Relaxed structures: amorphous Sn44Zn30Si14In12 oxide

A learned potential made each cell by melting and quenching, and DFT then relaxed it at 0 K.

A cell of the glass, with its volume free (In4O61Si5Sn17Zn11), relaxed in r2SCAN+rVV10:
98
Lattice="10.6384 0 0 0 10.6384 0 0 0 10.6384" pbc="T T T"
O 8.306 2.898 0.178
O 2.099 10.368 0.227
In 6.245 9.59 0.347
O 5.576 2.277 0.387
O 5.692 5.448 0.847
O 0.772 7.824 0.8
O 9.781 10.526 0.876
O 8.076 8.346 1.153
O 3.36 4.229 1.279
O 9.005 5.656 1.279
Si 2.834 0.064 1.652
O 7.227 0.31 1.662
O 3.075 1.668 1.695
Zn 7.188 2.261 1.695
Sn 7.251 6.59 1.68
O 4.352 10.068 1.664
Sn 4.006 6.369 1.796
O 5.618 7.822 1.832
Si 2.673 3.094 2.278
O 1.057 3.194 2.383
Sn 10.515 4.832 2.369
Sn 8.668 9.765 2.512
Zn 1.419 7.93 2.641
O 1.634 5.826 2.724
O 9.18 3.282 2.761
O 1.833 10.167 2.807
O 3.329 7.912 2.922
O 6.506 3.343 3.1
Sn 4.998 9.135 3.406
O 10.361 8.479 3.539
O 4.414 5.632 3.61
O 9.663 0.335 3.735
O 7.158 6.117 3.651
Zn 10.387 2.151 3.83
O 3.267 3.362 3.753
O 7.123 9.344 3.836
Sn 8.026 4.263 4.129
O 9.745 5.469 4.092
O 4.734 0.345 4.267
In 5.171 2.622 4.486
Sn 0.731 10.056 4.549
Sn 2.59 5.282 4.574
O 1.058 1.315 5.037
Zn 10.239 7.136 5.045
Sn 5.648 6.178 5.155
O 5.221 8.127 5.215
O 1.646 6.935 5.253
Zn 7.193 10.567 5.295
O 6.926 1.874 5.455
O 9.211 3.166 5.476
O 2.631 9.482 5.481
O 1.394 4.111 5.619
O 6.544 4.402 5.612
Sn 3.938 0.257 6.14
O 3.951 2.269 6.126
O 3.975 5.381 6.077
O 0.208 8.914 6.248
O 8.844 0.623 6.343
Si 8.266 2.117 6.369
Zn 10.39 4.531 6.534
In 1.864 2.331 6.631
O 9.5 6.181 6.621
O 5.754 10.409 6.822
Sn 2.06 8.06 6.895
O 6.525 6.596 7.021
Zn 9.585 9.869 7.346
Sn 5.927 8.531 7.364
O 7.979 8.754 7.351
O 2.579 0.576 7.614
O 8.118 2.843 7.797
In 6.605 4.317 7.784
Zn 3.221 4.926 7.758
O 3.958 8.187 7.776
O 0.503 3.328 7.957
O 1.8 6.234 7.958
Sn 8.518 7.004 8.096
O 5.456 2.669 8.62
O 4.882 5.179 8.835
O 10.188 0.044 8.936
O 1.702 8.705 8.899
O 7.868 5.437 9.089
Zn 3.087 10.262 9.185
O 2.707 3.583 9.288
O 10.009 7.629 9.288
Zn 4.586 7.061 9.383
O 6.171 8.16 9.414
Si 1.061 3.436 9.488
O 4.901 0.121 9.632
O 7.328 0.655 9.564
Si 5.88 1.428 9.588
Sn 1.239 6.738 9.804
Sn 9.216 1.33 10.12
O 0.473 4.846 10.228
O 0.416 2.249 10.335
Sn 4.593 3.887 10.346
Zn 9.015 4.56 10.296
Sn 0.32 9.431 10.309
O 3.169 6.629 10.609

A cell of the glass, with its volume free (In4O61Si6Sn16Zn11), relaxed in r2SCAN+rVV10:
98
Lattice="10.6825 0 0 0 10.6825 0 0 0 10.6825" pbc="T T T"
O 2.755 1.641 0.206
Sn 10.063 8.911 0.204
O 0.036 4.722 0.438
Zn 1.359 3.099 0.647
O 4.22 7.26 0.579
Sn 2.481 8.624 0.694
O 6.654 9.358 0.741
O 5.781 1.091 0.782
O 9.091 10.594 0.981
O 0.936 9.877 1.099
O 8.177 4.366 1.255
O 3.924 9.796 1.38
O 10.364 2.218 1.459
Sn 3.834 4.83 1.608
O 9.833 7.597 1.744
Sn 3.883 1.143 1.76
Sn 0.609 6.157 1.753
Sn 7.354 0.238 1.887
O 4.601 3.068 2.155
In 5.455 8.425 2.246
O 2.007 4.708 2.437
O 2.054 7.481 2.399
Zn 7.292 5.614 2.498
Zn 0.397 0.433 2.61
O 7.642 2.003 2.66
O 7.283 7.444 2.692
O 2.088 1.513 2.792
Sn 9.207 3.275 2.81
O 5.178 5.672 2.801
O 10.053 5.136 3.082
Zn 6.084 3.018 3.366
O 6.736 9.901 3.485
O 4.421 0.525 3.633
In 9.028 8.113 3.595
O 9.554 10.199 3.907
O 7.568 4.281 4.009
O 4.3 8.18 4.017
O 9.986 2.218 4.3
O 1.759 9.955 4.32
Zn 2.257 4.299 4.367
Sn 2.171 8.05 4.488
O 0.194 7.437 4.626
Sn 2.675 1.032 4.69
Sn 4.766 6.352 4.712
O 3.452 2.946 4.896
Zn 10.461 5.593 4.941
O 2.798 6.115 4.87
Sn 5.85 0.163 5.041
O 6.071 2.144 5.085
O 6.657 6.684 5.272
O 0.746 4.087 5.521
Si 9.068 10.225 5.481
Si 0.057 2.618 5.683
O 8.593 8.637 5.694
O 7.779 0.434 5.912
O 5.155 4.807 5.933
O 1.28 1.626 5.972
Sn 7.287 4.856 6.013
O 4.038 0.703 6.266
O 9.139 5.499 6.338
Sn 4.769 2.88 6.416
O 5.557 9.428 6.433
Zn 6.84 8.125 6.562
O 2.839 8.19 6.578
O 10.157 10.544 6.632
O 9.696 2.711 6.941
Zn 9.479 7.299 6.96
O 6.728 3.364 7.291
Zn 7.964 1.844 7.411
Sn 3.848 9.595 7.587
O 0.228 8.325 7.742
O 7.615 6.965 7.831
Si 0.347 9.958 7.849
O 1.88 10.591 7.851
O 3.609 2.993 8.036
Zn 10.67 3.894 8.211
O 1.335 5.246 8.158
In 1.892 7.177 8.379
O 4.081 6.389 8.69
Zn 3.118 4.689 8.782
O 4.407 0.429 8.857
Sn 2.597 1.507 8.933
O 5.411 8.692 9.005
O 7.651 0.805 9.096
O 0.831 2.377 9.296
O 10.426 10.326 9.316
Si 7.801 7.02 9.433
O 2.872 8.762 9.352
O 9.075 3.345 9.574
Si 4.938 7.262 9.748
O 8.872 5.89 9.815
O 8.513 8.421 9.759
Sn 6.08 10.513 9.855
O 6.394 6.602 10.146
In 9.626 1.418 10.181
Si 9.158 4.553 10.639
O 0.968 7.389 10.58
O 2.917 4.412 10.657

A cell of the glass, with its volume free (In6O62Si5Sn16Zn11), relaxed in r2SCAN+rVV10:
100
Lattice="10.7831 0 0 0 10.7831 0 0 0 10.7831" pbc="T T T"
Sn 5.936 1.827 0.046
O 1.845 10.451 0.103
Zn 9.842 5.153 0.2
O 7.19 8.061 0.282
O 5.579 3.843 0.449
O 4.096 1.191 0.501
O 4.03 8.791 0.814
O 10.097 1.042 1.238
O 3.312 5.963 1.202
Si 2.557 9.455 1.217
O 8.302 5.283 1.295
O 0.513 5.676 1.433
O 1.42 8.269 1.423
O 1.454 2.69 1.534
Sn 9.19 10.118 1.838
Zn 7.552 7.042 1.85
O 6.408 2.1 2.092
Zn 2.12 4.598 2.128
O 9.283 8.139 2.101
Zn 3.164 1.542 2.157
Zn 4.309 7.275 2.183
O 5.899 6.158 2.256
O 9.854 3.537 2.397
Sn 5.651 4.177 2.488
O 7.367 10.419 2.532
O 2.682 10.253 2.62
Si 8.781 4.66 2.722
O 3.712 3.382 2.832
Sn 0.157 7.166 2.803
Sn 0.095 1.964 2.952
Si 6.513 0.86 3.178
O 10.08 0.08 3.546
O 7.48 4.084 3.488
O 5.006 0.493 3.585
O 9.316 5.941 3.624
O 1.696 6.232 3.707
O 1.815 1.612 4.002
O 4.471 7.805 4.012
O 0.337 8.557 4.278
Zn 4.425 9.67 4.336
In 1.526 10.306 4.415
O 7.287 1.4 4.534
O 5.235 4.519 4.493
O 9.829 2.177 4.803
In 3.487 3.14 4.97
O 0.425 4.284 5.048
Zn 6.842 3.352 5.286
Sn 4.758 6.342 5.341
Sn 8.853 0.47 5.417
Zn 8.357 6.04 5.389
O 8.555 9.328 5.612
Sn 1.287 6.027 5.661
O 3.142 10 5.735
Si 10.076 3.45 5.77
O 3.111 5.136 5.802
O 8.605 4.085 6.125
O 6.626 6.295 6.052
O 0.1 10.759 6.116
O 10.017 6.645 6.202
Sn 10.327 8.631 6.205
O 5.236 2.654 6.286
O 1.477 7.911 6.528
O 2.358 2.537 6.66
O 4.339 7.407 6.961
O 10.472 2.82 7.233
O 8.243 1.125 7.318
Sn 0.958 1.26 7.459
Sn 3.078 8.827 7.453
O 1.028 5.314 7.562
Si 5.356 3.091 7.844
Zn 6.427 6.19 7.969
O 6.699 3.973 8.107
O 1.926 10.451 8.146
Sn 2.295 3.955 8.168
O 4.27 4.275 8.245
Zn 10.163 5.951 8.198
O 9.996 8.853 8.208
In 8.574 3.181 8.37
O 8.28 6.196 8.6
O 7.32 9.11 8.624
O 4.329 9.765 8.789
O 5.143 1.872 8.888
Sn 8.175 0.131 9.122
O 10.414 0.702 9.062
O 1.884 2.18 9.138
O 1.981 8.143 9.26
Zn 3.423 0.644 9.531
O 5.351 6.897 9.453
Sn 0.586 9.618 9.51
Sn 8.612 7.879 9.629
O 10.101 3.824 9.669
O 2.355 4.854 9.931
O 7.871 1.966 9.972
O 10.341 6.882 10.033
Sn 5.606 8.875 10.032
In 4.425 5.274 10.301
O 6.536 10.677 10.501
In 0.32 2.218 10.592
O 9.416 9.655 10.557
In 1.653 6.672 10.688

A cell of the glass, with its volume free (In4O62Si5Sn17Zn12), relaxed in r2SCAN+rVV10:
100
Lattice="10.7858 0 0 0 10.7858 0 0 0 10.7858" pbc="T T T"
O 0.385 8.49 0.093
Sn 4.939 3.584 0.157
Sn 2.292 1.415 0.499
O 1.247 5.606 0.462
Sn 2.277 8.877 0.666
O 7.976 0.013 0.818
Zn 8.057 8.777 0.819
O 6.747 3.876 0.931
O 9.082 5.627 1.208
Sn 10.735 6.889 1.269
O 4.037 2.101 1.463
O 3.648 4.756 1.535
O 3.995 8.069 1.573
O 5.238 10.369 1.598
O 6.579 7.961 1.747
O 1.842 10.532 1.705
O 1.342 2.44 1.988
O 9.349 8.077 2.164
Si 5.312 8.819 2.229
Si 7.878 0.697 2.294
Zn 4.52 6.275 2.398
O 1.457 7.743 2.388
O 6.664 1.71 2.545
O 9.153 1.759 2.552
Sn 2.426 3.887 2.819
In 7.785 6.023 2.842
Zn 0.338 1.142 3.052
Sn 4.859 1.427 3.164
O 5.932 5.391 3.26
O 7.883 10.322 3.434
O 1.146 5.144 3.547
Zn 1.984 9.927 3.582
O 3.083 0.738 3.835
O 8.522 4.245 3.849
O 5.124 9.052 3.798
Si 9.044 2.735 3.934
O 3.942 3.206 4.047
Sn 9.278 8.856 4.041
O 0.05 10.282 4.056
O 3.699 6.474 4.259
Sn 1.695 6.925 4.326
O 10.642 2.629 4.366
O 7.898 7.407 4.384
O 10.555 7.445 4.774
Zn 5.191 4.93 4.945
O 2.482 8.743 4.942
O 5.334 1.17 5.129
O 8.161 2.023 5.102
Sn 4.364 8.126 5.441
Sn 3.312 1.715 5.596
In 7.168 0.142 5.664
O 8.883 9.692 5.886
Zn 7.981 3.922 5.959
O 1.468 1.091 6.05
Zn 7.151 7.583 6.098
O 2.373 3.534 6.152
Sn 0.399 2.932 6.314
O 1.634 6.426 6.302
O 5.401 6.479 6.326
O 5.988 9.171 6.314
In 10.784 10.448 6.373
O 6.176 4.065 6.468
O 9.775 4.382 6.495
In 10.309 6.39 6.62
O 10.022 1.546 7.236
Zn 5.849 2.382 7.422
O 8.522 7.135 7.386
O 3.692 8.389 7.376
O 3.903 1.773 7.492
O 6.788 0.763 7.657
O 0.618 8.984 7.718
Sn 2.017 7.47 8.016
Sn 2.975 3.433 8.195
Zn 5.337 9.013 8.199
O 0.934 3.305 8.349
O 3.213 5.477 8.306
Sn 5.293 5.608 8.267
O 0.32 6.458 8.614
O 6.333 7.305 8.718
O 5.164 3.63 8.794
Si 7.934 6.958 8.901
Sn 10.24 1.841 9.221
O 7.951 5.366 9.225
O 9.275 10.74 9.213
Zn 10.247 9.058 9.29
Sn 7.429 0.589 9.537
O 8.222 2.434 9.502
Zn 0.492 4.855 9.612
O 5.976 9.817 9.849
O 2.85 7.786 9.873
O 8.63 7.982 9.928
O 0.916 0.832 10.036
O 3.007 3.039 10.187
O 4.956 5.59 10.341
O 5.687 1.437 10.399
O 10.256 3.473 10.52
O 3.45 10.591 10.472
Sn 8.386 4.123 10.722
Zn 3.08 5.974 10.651
Si 5.022 10.784 10.784

A cell of the glass, with its volume free (In4O61Si5Sn17Zn11), relaxed in r2SCAN+rVV10:
98
Lattice="10.8418 0 0 0 10.8418 0 0 0 10.8418" pbc="T T T"
O 7.786 4.308 0.07
O 10.297 10.651 0.055
Zn 9.537 3.57 0.213
Zn 7.046 10.015 0.237
O 5.221 5.085 0.333
Si 3.955 9.605 0.422
O 2.398 3.034 0.622
O 5.395 2.148 0.765
Sn 0.603 6.496 0.822
Zn 4.148 3.646 1.066
O 2.638 6.195 1.081
O 4.431 8.257 1.207
O 1.229 8.503 1.241
O 3.128 10.615 1.329
O 10.677 2.524 1.383
Zn 9.589 0.947 1.451
Zn 6.858 4.821 1.74
O 7.795 1.577 1.956
O 9.882 7.369 1.97
Si 6.268 2.036 2.143
O 6.747 9.506 2.071
Sn 1.463 3.142 2.41
O 0.789 5.162 2.443
O 6.813 6.615 2.62
O 5.977 3.515 2.848
O 8.653 4.576 2.753
Si 2.89 0.005 2.944
Sn 5.547 8.159 2.917
Sn 0.155 8.954 2.856
O 9.648 10.431 2.913
O 3.261 4.144 3.006
O 2.882 1.622 3.133
Zn 7.64 0.001 3.205
O 5.639 1.074 3.293
Sn 8.692 6.538 3.328
O 1.349 10.524 3.317
Sn 2.466 6.01 3.387
O 3.917 9.84 3.724
O 4.063 7.112 3.811
O 1.163 7.598 3.991
O 0.435 2.793 4.139
In 4.469 2.647 4.196
Zn 10.629 0.814 4.28
O 8.832 1.792 4.331
O 8.625 8.316 4.315
Sn 9.484 3.737 4.392
O 9.644 5.71 4.879
O 6.044 8.415 4.901
O 1.738 5.194 5.165
O 7.455 10.585 5.178
Si 7.519 8.974 5.313
Zn 0.44 6.583 5.549
In 3.983 8.786 5.538
O 0.077 10.308 5.68
O 3.268 2.46 5.902
O 5.882 2.474 5.888
Sn 7.671 1.667 5.953
O 8.638 3.49 6.253
Sn 1.895 3.811 6.602
O 4.01 4.78 6.744
O 3.352 7.3 6.689
O 0.681 2.117 6.815
O 8.018 8.57 6.797
Zn 9.947 9.035 6.787
O 3.019 10.258 6.778
Sn 1.231 0.253 7.113
O 10.744 7.37 7.149
Sn 4.618 2.953 7.445
O 8.65 1.055 7.52
Si 4.192 6.218 7.506
Zn 9.867 2.938 7.646
O 0.252 4.599 7.603
O 5.361 9.174 7.645
O 5.836 6.376 7.705
O 10.729 10.087 8.321
O 5.039 1.257 8.404
O 2.746 3.233 8.4
Sn 6.901 8.078 8.413
Sn 4.079 10.389 8.548
O 6.086 3.599 8.706
Sn 10.339 6.15 8.656
O 8.299 6.35 8.736
O 3.492 6.081 8.978
O 2.14 0.413 9.076
Sn 9.177 0.265 9.272
O 10.223 2.252 9.45
Sn 6.726 5.279 9.547
O 8.031 9.316 9.496
In 1.447 2.395 9.797
Zn 6.236 1.982 9.875
O 0.395 7.471 9.867
O 3.11 8.944 9.985
O 6.087 7.226 10.118
In 0.967 9.456 10.165
O 7.708 0.927 10.373
O 10.657 5.073 10.42
O 5.135 10.293 10.408
Sn 4.126 6.703 10.704

A cell of the glass, with its volume free (In4O61Si6Sn16Zn11), relaxed in r2SCAN+rVV10:
98
Lattice="10.7559 0 0 0 10.7559 0 0 0 10.7559" pbc="T T T"
Zn 3.672 5.414 0.226
O 2.857 9.088 0.188
O 2.497 0.883 0.347
Zn 1.496 2.584 0.309
O 1.758 5.835 0.418
Zn 1.315 7.878 0.369
Sn 9.403 10.572 0.677
O 7.499 0.344 0.98
O 7.58 3.94 1.246
Zn 8.51 5.987 1.206
Sn 4.004 10.504 1.175
O 10.387 1.452 1.302
Zn 9.404 3.212 1.373
O 4.985 4.603 1.382
O 4.928 1.406 1.926
Zn 3.754 2.984 1.993
O 10.019 5.113 2.045
O 1.688 3.42 2.19
O 0.579 7.516 2.162
O 9.416 9.35 2.21
Sn 1.188 5.479 2.369
Zn 6.623 0.968 2.618
Sn 6.269 4.714 2.82
O 4.195 9.555 2.877
O 2.89 6.171 3.014
Si 10.672 8.745 3.04
In 0.695 1.604 3.073
O 7.799 5.929 3.057
O 1.062 9.922 3.228
O 9.502 2.968 3.396
O 2.69 1.255 3.577
O 4.062 3.953 3.814
O 7.723 0.634 4.108
Sn 9.335 4.963 4.082
O 6.627 3.361 4.242
Si 3.729 5.506 4.197
O 5.191 6.263 4.198
Sn 2.83 10.078 4.251
O 10.117 8.163 4.426
O 0.54 5.29 4.455
O 10.657 1.034 4.918
Zn 3.114 2.629 4.89
Sn 8.867 1.986 5.09
O 3.037 8.287 5.073
O 6.881 8.543 5.157
Sn 4.974 8.025 5.33
O 8.557 6.158 5.531
O 4.835 10.201 5.586
O 3.17 5.513 5.735
Si 6.074 3.118 5.791
O 9.099 3.836 5.77
Sn 8.747 8.048 5.825
In 6.898 10.588 5.884
O 4.694 2.257 5.978
O 1.588 3.144 5.993
O 2.458 0.391 6.103
O 7.178 2.03 6.338
Sn 1.201 5.132 6.443
O 6.031 4.577 6.566
O 8.754 9.873 6.55
Sn 0.871 1.413 6.671
O 0.426 7.034 6.849
Sn 4.22 0.548 7.194
O 9.668 1.632 7.156
O 4.878 7.371 7.225
In 8.196 5.096 7.278
Sn 4.376 5.493 7.754
O 8.073 7.247 7.806
O 6.092 0.015 7.925
O 10.568 4.527 7.924
O 0.477 9.552 7.983
O 2.444 4.995 8.105
Si 0.612 7.91 8.201
Zn 9.467 10.444 8.221
O 3.539 1.922 8.432
O 3.286 9.996 8.398
O 0.879 1.416 8.744
Sn 9.768 2.766 8.852
O 8.071 3.827 8.893
O 5.167 4.033 8.94
O 1.931 7.625 9.062
O 10.176 7.444 9.285
Si 8.54 7.678 9.33
In 4.108 8.336 9.31
Si 4.35 2.746 9.532
Zn 1.009 5.104 9.513
O 8.814 1.017 9.605
O 4.561 6.408 9.622
O 8.269 9.298 9.612
Sn 1.736 10.478 9.604
Sn 6.76 0.231 9.835
O 5.684 1.957 10.105
Zn 6.712 3.825 10.299
O 10.678 3.565 10.447
O 7.882 6.731 10.426
O 5.309 9.786 10.517
O 3.307 3.369 10.627
O 0.247 9.697 10.667
